Relaxed structures from a DFT study of the As vacancy at the coherent twin boundary on (111) in GaAs (F-43m); a rotation twin

They can include metastable forms, forms that only their symmetry keeps from distorting, and reference structures, such as a clean host or a free molecule. Many lattices were held, and may come from another functional. Learned potentials proposed many of the starting structures, and made any amorphous part.

A periodic cell with the fault and a point defect at one site (119 As and 120 Ga atoms, charge +1), relaxed in r2SCAN:
239
Lattice="12.0318 -6.9465 0 0 13.8931 0 0 0 32.7749" pbc="T T T"
Ga 4.014 -0.031 0.04
Ga 8.016 -0.005 -0.002
Ga 10.002 3.456 0.014
Ga 4.019 6.942 -0.002
Ga 8.021 6.916 0.04
Ga 2.034 10.402 0.014
As 9.984 -3.47 2.426
As 7.965 0.013 2.45
As 2.051 3.478 2.426
As 6.016 3.468 2.447
As 0.001 6.917 2.446
As 4.069 6.963 2.45
As 6.019 10.414 2.447
As 3.794 -0.053 2.48
As 10.068 3.502 2.456
As 8.239 6.893 2.479
As 1.966 10.449 2.456
Ga 10.51 5.839 3.227
Ga 1.523 12.788 3.225
Ga 5.913 -1.155 3.266
Ga 9.992 -1.131 3.276
Ga 4.024 2.26 3.272
Ga 8.037 2.346 3.272
Ga 2.042 5.817 3.276
Ga 6.121 5.792 3.265
Ga 0.002 9.226 3.252
Ga 8.01 9.206 3.271
Ga 3.997 9.294 3.272
Ga 0.002 2.688 3.41
As 8.02 -4.629 5.717
As 10.017 -1.152 5.721
As 6 -1.15 5.711
As 4.015 2.318 5.717
As 8.03 2.319 5.717
As 2.017 5.795 5.721
As 6.034 5.797 5.711
As 10.075 5.79 5.68
As 0.001 9.274 5.713
As 4.004 9.266 5.717
As 1.959 12.737 5.679
As 0.002 2.304 5.772
Ga 8.009 -2.313 6.54
Ga 6.02 1.164 6.545
Ga 10.039 1.17 6.547
Ga 4.026 4.634 6.539
Ga 8.046 4.641 6.511
Ga 1.996 8.117 6.547
Ga 6.015 8.111 6.544
Ga 10.002 8.078 6.549
Ga 3.988 11.588 6.512
Ga 2.034 1.131 6.55
Ga 0.001 4.665 6.555
Ga 0.002 11.584 6.594
As 10.026 -5.789 9.011
As 3.998 -2.306 8.987
As 8.015 -2.313 9.004
As 2.006 1.157 9.012
As 6.019 1.163 9.007
As 10.027 1.16 9.01
As 0 4.635 9.015
As 4.017 4.633 9.004
As 8.034 4.64 8.987
As 2.005 8.106 9.01
As 6.013 8.109 9.007
As 0 11.571 9.043
Ga 8.018 -4.629 9.828
Ga 2.005 -1.157 9.841
Ga 6.006 -1.156 9.822
Ga 10.018 -1.154 9.83
Ga 0 2.315 9.83
Ga 4.013 2.318 9.828
Ga 8.024 2.326 9.823
Ga 2.013 5.792 9.83
Ga 6.025 5.791 9.821
Ga 10.027 5.79 9.841
Ga 0 9.254 9.845
Ga 4.007 9.272 9.823
As 8.02 -4.629 12.279
As 2.007 -1.154 12.289
As 6.013 -1.156 12.275
As 10.025 -1.157 12.28
As 0 2.318 12.281
As 4.011 2.318 12.28
As 8.021 2.321 12.276
As 2.006 5.79 12.28
As 6.018 5.79 12.274
As 10.024 5.792 12.289
As -0.001 9.26 12.292
As 4.01 9.268 12.276
Ga 6.014 -3.47 13.098
Ga 10.024 -3.472 13.099
Ga -0.001 0.002 13.102
Ga 4.012 0.003 13.101
Ga 8.018 0.003 13.093
Ga 2.006 3.474 13.099
Ga 6.016 3.476 13.098
Ga 10.024 3.475 13.102
Ga -0.001 6.945 13.103
Ga 8.018 6.949 13.101
Ga 4.012 6.95 13.093
Ga 2.005 10.421 13.102
As 8.02 0.002 15.549
As 4.01 6.949 15.549
As 6.015 -3.471 15.552
As 10.025 -3.472 15.553
As -0.001 0.003 15.555
As 4.011 0.003 15.555
As 2.004 3.475 15.553
As 6.015 3.475 15.552
As 10.025 3.475 15.555
As -0.001 6.946 15.556
As 8.019 6.949 15.555
As 2.005 10.421 15.556
Ga 10.024 -5.787 16.372
Ga 4.01 -2.314 16.371
Ga 8.02 -2.313 16.369
Ga 12.03 -2.316 16.372
Ga 2.004 1.159 16.372
Ga 6.016 1.16 16.371
Ga 10.025 1.158 16.37
Ga 4.01 4.633 16.369
Ga 8.019 4.633 16.371
Ga 12.03 4.633 16.371
Ga 2.005 8.105 16.37
Ga 6.013 8.106 16.371
As 10.025 -5.789 18.828
As 4.01 -2.315 18.827
As 8.02 -2.315 18.825
As 2.005 1.158 18.828
As 6.016 1.158 18.827
As 10.025 1.157 18.826
As -0.001 4.63 18.828
As 4.01 4.632 18.825
As 8.02 4.631 18.827
As 2.005 8.104 18.827
As 6.014 8.105 18.827
As -0.001 11.578 18.827
Ga 8.019 -4.631 19.642
Ga 2.004 -1.158 19.643
Ga 6.015 -1.158 19.642
Ga 10.025 -1.158 19.642
Ga -0.001 2.315 19.643
Ga 4.01 2.316 19.641
Ga 8.02 2.316 19.643
Ga 12.03 2.315 19.641
Ga 2.004 5.788 19.642
Ga 6.014 5.788 19.642
Ga 10.025 5.788 19.643
Ga 4.009 9.262 19.643
As 6.016 -1.16 22.1
As 10.026 -1.16 22.099
As 0 2.313 22.1
As 4.011 2.314 22.099
As 8.021 2.314 22.1
As 2.006 5.787 22.099
As 6.016 5.786 22.099
As 10.026 5.785 22.1
As 0 9.26 22.099
As 4.011 9.26 22.1
As 8.02 9.26 22.099
As 2.006 12.732 22.1
Ga 10.025 -3.476 22.918
Ga 4.01 -0.002 22.918
Ga 8.02 -0.002 22.919
Ga 2.006 3.471 22.918
Ga 6.015 3.471 22.921
Ga 10.025 3.469 22.92
Ga -0.001 6.944 22.917
Ga 4.011 6.944 22.919
Ga 8.02 6.944 22.918
Ga 2.005 10.416 22.92
Ga 6.016 10.417 22.921
Ga -0.001 13.89 22.916
As 10.026 -3.476 25.391
As 4.013 -0.005 25.393
As 8.021 -0.004 25.392
As 2.008 3.471 25.391
As 6.017 3.469 25.395
As 10.024 3.466 25.395
As 0.001 6.942 25.391
As 4.013 6.943 25.392
As 8.02 6.942 25.392
As 2.009 10.412 25.395
As 6.017 10.416 25.395
As 0.001 13.887 25.39
Ga 6.019 -1.162 26.211
Ga 10.026 -1.159 26.206
Ga 0.001 2.311 26.196
Ga 4.011 2.311 26.207
Ga 8.019 2.309 26.216
Ga 2.008 5.787 26.206
Ga 6.016 5.784 26.211
Ga 10.027 5.783 26.201
Ga 0.001 9.257 26.206
Ga 4.016 9.255 26.215
Ga 8.023 9.257 26.207
Ga 2.008 12.73 26.201
As 6.018 -1.167 28.67
As 10.024 -1.161 28.664
As 0.001 2.313 28.658
As 4.017 2.312 28.669
As 8.015 2.304 28.677
As 2.01 5.786 28.664
As 6.016 5.78 28.67
As 10.022 5.776 28.664
As 0.001 9.243 28.667
As 4.019 9.251 28.676
As 8.017 9.258 28.669
As 2.013 12.723 28.664
Ga 0.002 11.565 29.45
Ga 8.025 -2.32 29.487
Ga 6.011 1.142 29.499
Ga 2.007 1.151 29.45
Ga 10.022 1.152 29.49
Ga 0.002 4.633 29.463
Ga 4.01 4.627 29.487
Ga 8.016 4.619 29.488
Ga 2.013 8.098 29.49
Ga 6.023 8.089 29.499
Ga 10.028 8.097 29.45
Ga 4.019 11.566 29.488
As 8.019 -2.322 31.947
As 2.041 1.168 31.942
As 10.022 1.15 31.95
As 0.001 4.648 31.922
As 4.015 4.625 31.948
As 8.018 4.621 31.946
As 2.012 8.097 31.949
As 9.993 8.114 31.942
As 0.002 11.514 31.936
As 4.016 11.567 31.946
As 6.001 1.142 31.961
As 6.033 8.088 31.961
Ga 0.002 13.87 32.385
Ga 10.046 -3.45 32.741
Ga 1.989 3.497 32.741
Ga 6.017 3.459 32.771
Ga 0.002 6.955 32.768
Ga 6.018 10.406 32.771

A periodic cell with the fault and a point defect at one site (119 As and 120 Ga atoms, charge +1), relaxed in r2SCAN:
239
Lattice="12.0318 -6.9465 0 0 13.8931 0 0 0 32.7749" pbc="T T T"
As 6.019 -3.469 2.44
As 10.028 -3.469 2.439
As 0.002 0.004 2.439
As 4.014 0.005 2.44
As 8.024 0.005 2.44
As 2.008 3.477 2.439
As 6.018 3.478 2.44
As 10.029 3.477 2.439
As 0.002 6.95 2.44
As 4.013 6.951 2.44
As 8.022 6.952 2.439
As 2.008 10.424 2.439
Ga 2.009 -1.153 3.25
Ga 8.023 -4.626 3.255
Ga 6.019 -1.153 3.254
Ga 10.029 -1.154 3.254
Ga 0.002 2.321 3.251
Ga 4.014 2.321 3.255
Ga 8.023 2.321 3.253
Ga 2.008 5.793 3.254
Ga 6.018 5.793 3.254
Ga 10.028 5.793 3.25
Ga 0.003 9.266 3.252
Ga 4.014 9.267 3.253
As 8.021 -4.623 5.714
As 2.008 -1.152 5.709
As 6.018 -1.151 5.713
As 10.025 -1.154 5.713
As 0.001 2.323 5.711
As 4.014 2.324 5.714
As 8.022 2.321 5.712
As 2.009 5.793 5.713
As 6.017 5.795 5.713
As 10.027 5.795 5.709
As 0.002 9.265 5.711
As 4.013 9.268 5.712
Ga 10.028 -5.782 6.525
Ga 4.013 -2.309 6.529
Ga 8.021 -2.308 6.538
Ga 2.008 1.165 6.525
Ga 6.018 1.164 6.534
Ga 10.027 1.162 6.528
Ga 0.002 4.639 6.529
Ga 4.015 4.639 6.538
Ga 8.023 4.637 6.529
Ga 2.009 8.109 6.528
Ga 6.018 8.11 6.534
Ga 0.002 11.583 6.52
As 10.021 -5.778 9.003
As 4.016 -2.312 9.007
As 8.014 -2.305 9.015
As 2.011 1.169 9.003
As 6.017 1.166 9.008
As 10.023 1.16 9.002
As 0 4.648 9.006
As 4.018 4.642 9.015
As 8.016 4.634 9.008
As 2.009 8.106 9.002
As 6.015 8.113 9.009
As 0 11.579 8.997
Ga 8.014 -4.62 9.829
Ga 2.005 -1.152 9.792
Ga 10.02 -1.152 9.831
Ga 6.009 -1.143 9.839
Ga -0.001 2.327 9.791
Ga 4.017 2.327 9.828
Ga 8.023 2.319 9.828
Ga 2.011 5.794 9.831
Ga 6.021 5.804 9.839
Ga 10.026 5.795 9.793
Ga 0 9.259 9.804
Ga 4.008 9.265 9.827
As 8.016 -4.622 12.285
As 2.04 -1.17 12.281
As 10.021 -1.152 12.288
As 6.001 -1.143 12.299
As 4.015 2.324 12.284
As 8.018 2.321 12.287
As -0.001 2.379 12.275
As 2.01 5.795 12.288
As 6.031 5.804 12.3
As 9.991 5.777 12.282
As -0.001 9.243 12.261
As 4.014 9.267 12.286
Ga -0.001 0.022 12.721
Ga 6.015 -3.46 13.108
Ga 9.999 -3.457 13.128
Ga 8.014 0.003 13.111
Ga 10.044 3.447 13.081
Ga 2.032 3.489 13.127
Ga 6.015 3.486 13.109
Ga -0.001 6.936 13.107
Ga 4.016 6.95 13.111
Ga 1.986 10.394 13.079
Ga 4.012 0.029 13.152
Ga 8.017 6.976 13.154
As 9.981 3.467 15.541
As 2.047 10.415 15.539
As 6.013 -3.47 15.56
As 10.066 -3.504 15.57
As 7.964 -0.018 15.564
As 3.795 0.051 15.591
As 1.964 3.443 15.569
As 6.016 3.477 15.56
As 4.066 6.933 15.564
As -0.001 6.974 15.559
As 8.236 6.998 15.593
Ga 10.509 -5.843 16.338
Ga 1.528 1.103 16.337
Ga 4.022 -2.262 16.385
Ga 8.035 -2.349 16.385
Ga 12.03 -2.282 16.367
Ga 9.991 1.127 16.39
Ga 5.912 1.154 16.379
Ga 3.995 4.599 16.385
Ga 8.007 4.685 16.386
Ga 2.039 8.076 16.39
Ga 6.118 8.1 16.379
Ga 12.03 4.259 16.523
As 10.072 -5.792 18.793
As 8.027 -2.321 18.832
As 12.03 -2.328 18.829
As 5.997 1.149 18.826
As 10.014 1.149 18.836
As 1.957 1.154 18.794
As 4.002 4.626 18.832
As 8.016 4.628 18.833
As 2.014 8.096 18.836
As 6.032 8.096 18.826
As 4.013 11.574 18.832
As -0.001 11.586 18.888
Ga 8.044 -4.642 19.622
Ga 3.985 2.305 19.622
Ga 8.006 2.311 19.648
Ga 4.022 9.258 19.648
Ga 12.03 -4.639 19.7
Ga 6.018 -1.164 19.654
Ga 10.035 -1.172 19.658
Ga 2.03 -1.134 19.658
Ga 12.03 2.279 19.666
Ga 1.994 5.775 19.657
Ga 6.01 5.783 19.655
Ga 9.999 5.813 19.658
As 6.017 -1.162 22.102
As 10.025 -1.161 22.107
As -0.001 2.321 22.135
As 3.994 2.305 22.083
As 8.013 2.312 22.098
As 2.005 5.786 22.106
As 6.013 5.785 22.103
As 10.028 5.789 22.105
As -0.001 9.258 22.111
As 4.016 9.258 22.098
As 8.035 9.252 22.083
As 2.002 12.735 22.105
Ga 10.02 -3.474 22.94
Ga -0.001 0.001 22.937
Ga 4.01 -0.003 22.928
Ga 8.02 -0.003 22.929
Ga 12.03 -0.009 22.934
Ga 2.008 3.473 22.94
Ga 6.003 3.465 22.916
Ga 10.018 3.472 22.924
Ga 4.009 6.944 22.929
Ga 8.019 6.944 22.928
Ga 2.011 10.418 22.925
Ga 6.026 10.411 22.916
As 6.02 -3.477 25.385
As 10.023 -3.473 25.402
As 4.011 -0.001 25.393
As 8.021 0 25.394
As 2.008 3.473 25.402
As 6.011 3.47 25.386
As 10.024 3.472 25.39
As 0 6.945 25.398
As 4.01 6.946 25.394
As 8.02 6.946 25.393
As 2.006 10.418 25.391
As 0 13.89 25.4
Ga 2.007 -1.16 26.215
Ga 6.017 -1.161 26.211
Ga 10.025 -1.157 26.219
Ga 0 2.315 26.217
Ga 4.012 2.313 26.219
Ga 8.018 2.316 26.211
Ga 2.007 5.79 26.219
Ga 6.015 5.786 26.211
Ga 10.025 5.787 26.215
Ga 0 9.262 26.213
Ga 4.014 9.262 26.212
Ga 8.02 9.26 26.219
As 8.02 -4.631 28.67
As 2.006 -1.158 28.668
As 6.016 -1.158 28.665
As 10.026 -1.156 28.67
As 0 2.316 28.669
As 4.011 2.315 28.67
As 8.02 2.317 28.665
As 2.005 5.79 28.67
As 6.016 5.788 28.665
As 10.025 5.789 28.668
As 0 9.264 28.666
As 4.011 9.263 28.665
Ga 10.026 -5.788 29.485
Ga 4.012 -2.315 29.484
Ga 8.021 -2.315 29.485
Ga 2.005 1.158 29.485
Ga 6.017 1.158 29.484
Ga 10.026 1.16 29.484
Ga 0 4.632 29.486
Ga 4.012 4.632 29.485
Ga 8.02 4.632 29.484
Ga 2.006 8.107 29.484
Ga 6.015 8.104 29.484
Ga 0 11.579 29.484
As 10.027 -5.787 31.941
As 4.012 -2.313 31.94
As 8.022 -2.313 31.941
As 2.007 1.16 31.941
As 6.018 1.16 31.94
As 10.028 1.161 31.94
As 0.001 4.633 31.941
As 4.012 4.634 31.941
As 8.022 4.634 31.941
As 2.006 8.107 31.94
As 6.016 8.106 31.94
As 0.001 11.58 31.94
Ga 6.017 -3.471 32.756
Ga 10.028 -3.471 32.756
Ga 0.001 0.003 32.756
Ga 4.013 0.003 32.756
Ga 8.023 0.003 32.757
Ga 2.007 3.476 32.756
Ga 6.017 3.476 32.757
Ga 10.028 3.476 32.756
Ga 0.001 6.949 32.757
Ga 4.012 6.95 32.757
Ga 8.022 6.95 32.756
Ga 2.007 10.423 32.756
